Relaxed structures: amorphous Ge25Sb14Se55Te6

A learned potential made each cell by melting and quenching, and DFT then relaxed it at 0 K.

A cell of the glass, with its volume free (Ge25Sb14Se55Te6), relaxed in r2SCAN+rVV10:
100
Lattice="14.4542 0 0 0 14.4542 0 0 0 14.4542" pbc="T T T"
Se 12.424 1.468 0.321
Se 8.181 10.986 0.272
Ge 14.411 0.16 0.356
Se 6.86 0.261 0.432
Sb 0.557 3.961 0.458
Sb 4.047 1.05 1.103
Se 6.056 3.893 1.168
Sb 10.424 5.912 1.196
Se 5.455 8.466 1.168
Se 2.562 5.251 1.411
Se 1.275 1.677 1.689
Sb 8.036 8.741 1.701
Se 14.328 12.649 1.658
Se 11.131 8.46 1.761
Ge 2.235 12.423 1.9
Se 2.377 10.067 2.224
Se 8.84 2.743 2.564
Ge 7.804 0.624 2.713
Te 13.481 4.563 2.763
Se 5.905 11.896 2.772
Ge 4.672 9.873 2.858
Sb 13.835 7.895 3.323
Te 9.383 13.1 3.271
Se 2.612 13.65 3.911
Se 12.639 0.907 3.967
Se 13.669 10.345 3.974
Se 6.012 0.959 4.271
Ge 6.412 6.906 4.281
Se 4.851 4.965 4.37
Ge 4.928 13.288 4.431
Sb 10.571 3.399 4.506
Se 9.273 5.721 4.466
Sb 14.426 2.627 4.706
Se 1.504 7.487 4.762
Se 4.61 8.747 4.957
Ge 1.469 10.036 5.059
Se 7.892 10.081 5.421
Se 12.418 6.757 5.459
Ge 9.833 14.089 5.71
Ge 12.248 14.416 6.149
Se 14.162 12.967 6.304
Se 11.431 10.503 6.367
Se 2.746 0.902 6.542
Se 5.202 12.353 6.602
Te 9.279 2.149 6.723
Se 13.038 3.598 6.687
Se 6.848 6.875 6.826
Sb 9.994 6.955 6.751
Sb 4.582 5.502 6.859
Ge 6.129 9.381 7.021
Ge 9.233 10.834 7.215
Sb 14.229 6.905 7.35
Se 5.808 3.27 7.545
Se 0.44 9.432 7.572
Se 8.879 13.094 7.722
Ge 3.635 13.629 7.884
Ge 12.032 1.731 7.986
Ge 9.401 4.672 8.271
Ge 12.691 10.02 8.309
Ge 3.742 2.242 8.39
Ge 0.051 13.059 8.628
Se 2.17 12.02 8.9
Se 8.574 9.386 9.017
Se 0.173 0.983 9.126
Te 12.105 7.657 9.256
Se 2.517 3.984 9.383
Se 3.478 8.204 9.574
Se 4.635 0.404 9.667
Se 11.267 4.306 9.914
Se 7.86 5.578 9.946
Se 12.918 11.81 9.904
Se 8.056 1.724 10.144
Ge 6.341 3.69 10.154
Se 5.305 11.659 10.155
Ge 7.407 10.685 10.659
Ge 2.892 6.092 10.812
Se 11.296 0.597 11.149
Ge 9.947 2.726 11.065
Ge 4.466 9.618 11.175
Se 8.974 12.321 11.405
Sb 13.758 1.676 11.485
Sb 0.804 8.989 11.863
Se 6.603 8.915 12.023
Se 0.865 6.455 12.213
Se 10.689 8.956 12.265
Te 5.074 6.015 12.45
Se 0.633 14.217 12.562
Se 3.011 9.838 13.016
Ge 9.931 11.011 13.154
Se 3.594 2.329 13.29
Sb 6.874 2.569 13.512
Te 9.636 3.274 13.62
Se 12.298 5.968 13.737
Se 11.898 12.22 13.736
Sb 10.575 14.442 13.693
Ge 12.16 8.307 14.035
Se 14.148 9.509 14.241
Ge 4.163 4.471 14.286
Se 8.319 6.827 14.444
Se 3.396 13.206 14.447

A cell of the glass, with its volume free (Ge25Sb14Se55Te6), relaxed in r2SCAN+rVV10:
100
Lattice="14.3993 0 0 0 14.3993 0 0 0 14.3993" pbc="T T T"
Se 11.505 5.436 0.109
Sb 7.128 6.648 0.092
Se 3.778 10.9 0.119
Ge 7.84 10.099 0.203
Sb 4.331 1.196 0.262
Sb 11.02 11.555 0.266
Se 9.214 8.365 0.903
Ge 5.303 12.451 1.028
Ge 1.081 8.43 1.293
Ge 13.062 4.115 1.355
Se 0.367 5.76 1.626
Se 5.273 7.603 1.727
Se 7.398 4.507 1.814
Se 0.627 12.272 1.871
Se 10.185 13.442 1.942
Sb 13.164 0.709 2.02
Ge 2.308 10.571 2.057
Se 6.894 11.087 2.159
Se 1.152 1.61 2.431
Se 4.12 14.027 2.405
Se 3.689 4.139 2.583
Ge 5.586 5.569 2.866
Se 11.987 2.85 3.002
Se 11.78 10.257 3.26
Ge 1.898 5.452 3.467
Ge 14.033 8.865 3.503
Ge 1.582 13.824 3.587
Ge 11.339 12.599 3.819
Se 12.36 6.997 3.88
Se 2.399 7.664 4.011
Se 3.401 11.181 4.173
Se 6.584 13.959 4.364
Se 13.052 14.03 4.51
Sb 8.711 5.805 4.656
Sb 5.886 2.103 4.754
Ge 11.07 8.656 4.964
Se 8.755 8.396 5.104
Sb 4.84 9.217 5.095
Se 9.367 1.969 5.21
Se 6.168 5.776 5.191
Se 3.308 2.054 5.252
Se 0.703 4.488 5.27
Se 9.856 12.228 5.623
Ge 8.499 14.171 5.657
Ge 14.266 8.853 6.016
Ge 11.773 4.282 6.232
Se 6.38 10.948 6.462
Ge 0.541 6.487 6.58
Se 12.078 9.336 7.026
Se 0.376 0.827 7.135
Ge 2.742 0.921 7.246
Se 9.423 5.266 7.165
Se 6.124 2.53 7.269
Ge 3.215 8.94 7.306
Se 1.254 10.308 7.26
Se 3.81 13.223 7.423
Se 11.788 2.227 7.706
Sb 8.712 2.669 7.673
Se 2.624 6.652 7.791
Se 13.143 5.626 7.952
Se 7.869 14.191 7.963
Ge 6.331 10.113 8.643
Se 7.739 8.205 8.779
Sb 9.321 12.3 9.035
Sb 13.821 3.029 9.052
Se 5.367 5.07 9.321
Se 12.929 12.207 9.326
Ge 0.696 13.799 9.299
Se 4.125 9.686 9.414
Se 3.019 1.791 9.458
Sb 4.774 14.237 9.644
Ge 11.27 7.689 9.689
Te 13.905 8.327 10.283
Se 7.067 11.702 10.257
Ge 9.541 2.28 10.838
Se 12.322 4.588 10.905
Sb 3.696 6.378 10.877
Se 13.772 0.988 10.964
Se 1.66 4.732 11.034
Se 9.838 13.98 11.017
Ge 8.176 8.192 11.131
Ge 12.236 13.564 11.065
Se 7.038 2.056 11.156
Ge 6.543 4.361 11.231
Se 10.355 9.176 11.389
Te 3.321 12.633 11.527
Te 8.811 5.667 11.607
Sb 0.08 6.34 12.312
Sb 0.352 10.067 12.512
Te 6.183 9.081 12.714
Te 2.242 0.235 13.033
Ge 11.858 3.602 13.017
Se 2.113 8.14 12.967
Te 4.845 4.927 13.132
Se 10.036 2.156 13.237
Se 8.847 11.815 13.293
Se 12.811 12.903 13.281
Se 6.265 14.018 13.915
Se 13.827 2.655 13.994
Se 13.341 9.07 14.383

A cell of the glass, with its volume free (Ge25Sb14Se55Te6), relaxed in r2SCAN+rVV10:
100
Lattice="14.4539 0 0 0 14.4539 0 0 0 14.4539" pbc="T T T"
Se 8.955 5.22 0.073
Se 13.99 10.5 0.251
Sb 3.216 12.216 0.381
Se 0.149 6.835 0.727
Ge 10.388 14.16 0.651
Sb 13.407 2.503 0.844
Sb 0.316 14.292 0.763
Ge 11.945 11.333 1.138
Te 7.824 14.264 1.108
Se 2.219 3.431 1.249
Se 8.068 11.085 1.716
Ge 1.961 5.745 1.837
Ge 4.187 6.817 2.191
Ge 9.513 5.771 2.317
Se 11.815 13.339 2.423
Se 3.824 9.221 2.49
Se 4.827 12.638 2.497
Se 11.561 9.445 2.552
Se 5.197 2.033 2.805
Se 11.795 5.969 2.938
Se 8.02 7.505 2.952
Ge 9.224 9.586 3.037
Se 12.863 2.152 3.37
Ge 2.94 2.608 3.374
Se 9.026 3.7 3.358
Se 1.542 0.554 3.48
Ge 11.33 3.874 4.013
Se 5.125 5.775 3.987
Se 0.13 9.243 3.964
Ge 3.35 13.568 4.051
Te 0.828 5.868 4.188
Ge 2.428 9.41 4.399
Ge 14.174 11.684 4.388
Se 8.108 0.491 5.005
Ge 5.979 1.512 4.97
Se 2.156 11.764 5.227
Se 8.884 10.174 5.316
Sb 2.618 4.184 5.548
Sb 5.851 8.82 5.452
Se 4.244 0.183 5.961
Sb 9.212 7.694 6.2
Se 3.347 8.185 6.253
Se 11.322 3.836 6.369
Sb 12.429 8.974 6.51
Se 0.61 2.796 6.572
Ge 13.632 4.806 6.566
Te 6.298 3.385 6.727
Se 5.629 11.141 6.662
Se 13.076 11.568 6.745
Sb 8.394 1.567 7.414
Se 6.946 7.47 7.408
Sb 3.5 10.571 8.027
Se 14.379 8.356 8.073
Se 10.546 8.645 8.26
Se 10.206 12.972 8.297
Se 6.643 14.424 8.527
Ge 0.252 11.024 8.737
Se 0.873 13.698 8.717
Sb 13.161 0.719 8.818
Sb 3.241 3.144 9.096
Se 14.014 5.325 9.094
Se 10.884 3.144 9.618
Se 3.868 5.614 9.638
Se 4.129 12.839 9.61
Ge 8.301 13.152 9.651
Ge 12.933 7.462 9.986
Se 4.37 9.147 10.068
Se 7.554 10.944 10.09
Se 7.209 3.171 10.322
Ge 11.465 13.598 10.368
Te 12.514 10.991 10.535
Se 14.434 2.068 10.622
Ge 12.903 3.886 10.582
Ge 5.308 11.17 10.869
Se 9.064 6.252 10.958
Se 3.768 2.023 11.244
Sb 1.972 13.773 11.203
Se 0.485 7.912 11.481
Sb 6.509 1.024 11.645
Se 9.012 14.338 11.602
Sb 9.318 3.742 11.666
Se 1.792 11.177 11.839
Ge 3.522 5.617 11.987
Se 1.602 4.282 12.497
Se 12.464 5.036 12.635
Ge 14.041 11.584 12.587
Se 13.831 13.955 12.666
Ge 0.16 6.106 12.923
Ge 8.872 7.148 13.143
Se 3.299 7.719 13.088
Se 5.336 4.779 13.284
Se 6.819 8.381 13.315
Te 5.636 12.043 13.334
Se 10.45 8.804 13.564
Ge 8.601 10.533 13.72
Se 10.773 12.18 13.678
Se 11.156 1.712 14.139
Te 7.214 2.113 14.207
Se 2.755 0.266 14.27
Ge 5.188 6.913 14.335

A cell of the glass, with its volume free (Ge25Sb14Se55Te6), relaxed in r2SCAN+rVV10:
100
Lattice="14.4069 0 0 0 14.4069 0 0 0 14.4069" pbc="T T T"
Se 1.964 6.325 0.141
Sb 2.122 13.841 0.051
Ge 8.441 7.774 0.281
Se 2.548 11.23 0.266
Se 9.489 5.629 0.392
Se 6.232 7.2 0.828
Sb 7.171 4.754 1.223
Se 10.981 10.85 1.588
Ge 8.929 0.408 1.692
Se 1.421 2.715 1.669
Se 12.875 5.135 1.706
Se 6.582 0.196 1.818
Se 13.894 12.849 1.842
Se 9.691 2.668 1.919
Ge 13.451 2.84 1.906
Se 14.097 8.937 1.926
Ge 0.899 10.988 1.972
Ge 9.326 9.241 2.134
Ge 1.555 7.478 2.155
Se 3.243 14.386 2.503
Sb 4.43 12.105 2.742
Se 3.551 8.486 2.816
Se 4.496 4.795 3.012
Se 7.44 10.207 3.177
Se 10.501 7.576 3.323
Ge 2.371 3.93 3.454
Se 9.466 13.554 3.592
Se 12.827 1.869 3.919
Se 1.154 5.962 4.089
Sb 0.687 13.832 4.126
Te 2.109 11.263 4.315
Ge 7.208 14.254 4.284
Sb 10.037 2.309 4.495
Se 7.038 2.322 4.608
Ge 3.715 6.638 4.556
Se 5.461 12.785 5.031
Se 2.767 2.497 5.261
Se 10.487 4.789 5.298
Se 7.393 7.18 5.45
Se 13.15 12.498 5.529
Ge 7.314 9.893 5.632
Se 13.414 8.544 5.736
Sb 10.784 8.175 5.842
Sb 9.897 10.91 5.927
Ge 0.669 2.302 6.613
Sb 8.356 5.068 6.819
Ge 5.324 7.69 6.781
Ge 7.693 14.353 6.803
Se 1.674 0.004 6.912
Se 10.112 0.177 6.951
Ge 2.913 5.215 6.952
Se 6.673 2.138 7.072
Ge 14.246 13.044 7.508
Ge 14.09 7.395 7.656
Se 2.011 7.532 7.691
Se 13.333 5.108 7.753
Se 5.086 5.529 8.053
Se 7.093 12.664 8.377
Se 10.495 2.964 8.514
Se 10.553 10.937 8.516
Se 2.147 3.271 8.573
Te 1.362 11.088 8.57
Se 9.24 6.559 8.79
Ge 10.725 13.312 8.818
Te 6.408 8.935 9.095
Se 12.973 13.983 9.256
Se 3.892 0.046 9.37
Se 12.933 8.412 9.515
Ge 0.339 4.411 9.576
Te 6.618 2.16 10.004
Sb 10.959 4.981 10.143
Ge 9.218 2.037 10.295
Sb 3.665 9.001 10.339
Ge 2.702 12.656 10.306
Sb 6.137 13.82 10.522
Sb 6.581 6.613 10.703
Se 13.422 2.976 10.922
Ge 14.115 11.123 10.866
Se 9.827 14.181 10.876
Se 1.46 5.953 10.976
Ge 14.235 7.631 11.346
Sb 8.462 10.662 11.301
Se 4.307 11.311 11.453
Se 0.94 13.249 11.727
Se 9.604 3.645 11.987
Te 8.941 7.93 12.052
Se 4.659 7.585 12.236
Se 1.142 9.418 12.151
Se 10.907 11.162 12.198
Se 2.37 2.543 12.398
Ge 0.182 3.237 13.038
Se 12.679 6.865 12.972
Se 6.317 3.59 13.385
Se 4.547 14.35 13.414
Te 7.348 11.272 13.894
Ge 14.187 5.435 14.142
Se 13.162 1.699 14.219
Ge 9.841 11.892 14.202
Se 10.214 14.233 14.224
Sb 4.224 2.383 14.353

A cell of the glass, with its volume free (Ge25Sb14Se55Te6), relaxed in r2SCAN+rVV10:
100
Lattice="14.4193 0 0 0 14.4193 0 0 0 14.4193" pbc="T T T"
Se 12.148 0.469 0.01
Se 13.339 4.611 0.32
Se 1.015 7.699 0.318
Se 0.871 12.604 0.362
Se 9.657 2.752 0.471
Ge 6.389 14.241 0.521
Ge 0.756 3.041 0.56
Sb 7.353 7.365 0.612
Se 2.913 4.107 0.773
Ge 7.411 3.262 0.961
Ge 8.323 10.594 1.01
Se 10.632 11.219 1.141
Te 4.276 10.483 1.195
Ge 13.879 14.132 1.494
Ge 2.975 13.017 1.619
Sb 10.18 4.988 1.744
Se 7.017 12.446 1.966
Se 6.197 1.582 2.122
Se 0.48 1.683 2.464
Ge 10.355 13.477 2.542
Se 8.128 8.86 2.619
Se 7.693 4.973 2.651
Se 12.106 7.848 3.227
Sb 0.889 7.881 3.33
Se 12.744 13.276 3.345
Se 3.57 7.8 3.535
Te 0.702 5.105 3.801
Sb 3.486 4.82 4.237
Se 9.691 1.512 4.45
Se 3.209 2.129 4.535
Te 9.758 11.649 4.532
Se 5.72 10.635 4.658
Se 1.997 11.02 4.833
Se 11.763 4.67 5.193
Sb 12.085 2.037 5.27
Ge 12.405 8.508 5.365
Se 6.395 0.15 5.716
Sb 3.847 9.31 5.684
Se 6.592 3.746 5.79
Ge 7.752 9.756 5.808
Sb 9.086 6.337 5.905
Se 12.71 10.843 5.878
Ge 4.973 2.028 6.041
Se 0.292 7.857 6.129
Ge 0.484 10.238 6.478
Sb 8.214 1.837 6.615
Se 0.585 3.08 6.743
Sb 9 12.984 6.885
Se 0.177 13.943 6.934
Te 3.719 5.532 7.001
Se 6.914 7.522 6.993
Se 3.93 12.876 6.998
Se 10.976 7.696 7.148
Sb 11.81 4.771 7.795
Se 11.661 1.936 7.922
Se 9.194 4.704 7.939
Se 7.49 11.145 7.867
Sb 1.151 5.247 8.078
Se 11.274 12.684 8.211
Ge 1.874 12.808 8.178
Se 4.343 2.127 8.367
Sb 14.271 1.469 8.636
Se 1.295 10.568 8.666
Ge 4.514 14.228 8.847
Ge 7.065 7.718 9.428
Ge 10.035 10.09 9.499
Se 12.497 9.542 9.667
Se 5.362 9.234 10.009
Se 6.46 13.567 9.999
Se 6.079 5.616 10.064
Se 2.2 4.047 10.165
Se 2.527 13.821 10.228
Se 8.255 2.552 10.391
Ge 4.058 7.194 10.506
Se 9.113 7.908 10.483
Sb 10.658 13.715 10.492
Se 0.764 7.592 10.938
Se 13.275 13.508 10.909
Se 11.661 6.051 11.32
Se 12.148 2.659 11.388
Sb 6.295 1.352 11.482
Ge 12.866 8.155 11.464
Ge 8.109 4.767 11.603
Ge 1.021 5.369 11.718
Se 9.807 11.542 11.689
Se 2.583 10.713 12.221
Ge 13.196 4.58 12.324
Ge 13.368 0.894 12.451
Te 1.352 1.719 12.845
Ge 4.848 11.575 13.057
Se 7.916 0.212 13.213
Se 4.235 7.246 13.23
Ge 11.906 11.443 13.271
Te 6.089 4.168 13.362
Se 7.593 9.588 13.452
Se 12.281 9.001 13.561
Ge 2.303 5.894 13.764
Ge 2.815 9.162 13.943
Se 4.188 13.993 13.966
Se 9.683 6.608 14.205

A cell of the glass, with its volume free (Ge25Sb14Se55Te6), relaxed in r2SCAN+rVV10:
100
Lattice="14.4286 0 0 0 14.4286 0 0 0 14.4286" pbc="T T T"
Sb 6.716 6.833 0.224
Se 11.771 7.036 0.343
Ge 14.324 4.025 0.617
Ge 12.389 10.788 0.711
Sb 10.611 3.028 0.761
Ge 3.518 4.21 1.016
Se 11.8 13.044 1.115
Se 2.14 13.803 1.092
Se 6.059 9.501 1.405
Se 5.117 2.52 1.452
Se 0.131 10.22 1.571
Se 12.864 1.967 1.75
Ge 7.092 3.824 1.714
Se 10.569 9.883 1.925
Ge 11.534 5.315 1.983
Sb 3.557 9.095 2.355
Ge 1.22 12.158 2.499
Se 6.648 5.965 2.658
Se 2.593 5.35 2.908
Te 8.799 2.399 2.975
Se 1.587 1.711 3.252
Se 13.533 5.272 3.288
Ge 12.117 8.547 3.343
Se 10.251 6.558 3.672
Se 3.115 11.338 3.653
Se 13.975 13.019 3.99
Se 8.238 10.614 4.288
Se 1.311 8.012 4.446
Se 5.084 8.518 4.445
Ge 2.267 3.611 4.517
Ge 3.969 0.728 4.611
Se 10.736 13.788 4.974
Ge 0.557 0.46 5.059
Te 6.811 14.282 5.203
Te 11.173 2.822 5.251
Sb 12.029 5.581 5.418
Ge 10.163 11.528 5.381
Se 4.348 3.054 5.51
Se 11.831 9.852 5.498
Ge 3.187 8.321 5.798
Ge 7.806 7.686 5.875
Sb 0.49 10.179 6.078
Ge 13.503 2.138 6.187
Se 0.568 4.077 6.199
Ge 7.144 10.908 6.403
Se 5.437 12.497 6.432
Se 2.335 14.368 6.501
Se 6.83 5.405 6.799
Ge 9.128 14.424 6.84
Se 3.215 6.211 7.022
Se 9.95 7.43 7.277
Se 2.878 10.076 7.327
Se 9.098 11.924 7.541
Se 13.787 12.334 7.603
Se 6.555 9.037 7.66
Te 13.919 8.195 7.921
Ge 8.677 5.768 8.285
Sb 2.8 2.538 8.364
Se 13.434 1.807 8.531
Se 4.778 0.668 8.721
Se 9.888 3.776 8.691
Ge 5.238 6.403 8.67
Ge 1.582 6.917 8.754
Ge 6.479 2.656 8.914
Sb 11.898 14.18 9.016
Se 4.588 4.176 9.691
Se 0.711 4.897 9.653
Sb 0.163 11.51 9.854
Se 2.753 12.137 10.031
Se 9.767 10.018 10.257
Se 7.43 13.26 10.31
Se 7.818 6.29 10.467
Se 2.963 7.74 10.497
Ge 3.377 14.374 10.562
Se 1.805 1.659 10.652
Te 11.633 6.765 10.813
Se 10.658 1.272 10.945
Se 13.408 13.492 11.042
Sb 9.645 4.498 11.169
Se 7.019 2.508 11.309
Ge 8.053 11.197 11.376
Ge 8.422 0.634 11.542
Se 6.032 9.921 11.54
Sb 2.289 5.468 11.767
Sb 10.138 8.965 12.609
Se 4.208 14.055 12.768
Se 12.904 3.645 12.947
Ge 12.916 6.015 12.925
Se 12.509 10.075 12.892
Ge 10.85 13.676 13.116
Sb 2.061 12.602 13.19
Se 0.665 6.825 13.362
Se 8.776 11.238 13.615
Se 3.098 10.283 13.755
Sb 5.591 11.135 13.811
Se 7.959 4.471 14.041
Te 8.574 0.417 14.099
Sb 13.176 0.374 14.107
Se 1.965 3.005 14.114
Se 4.153 6.194 14.199
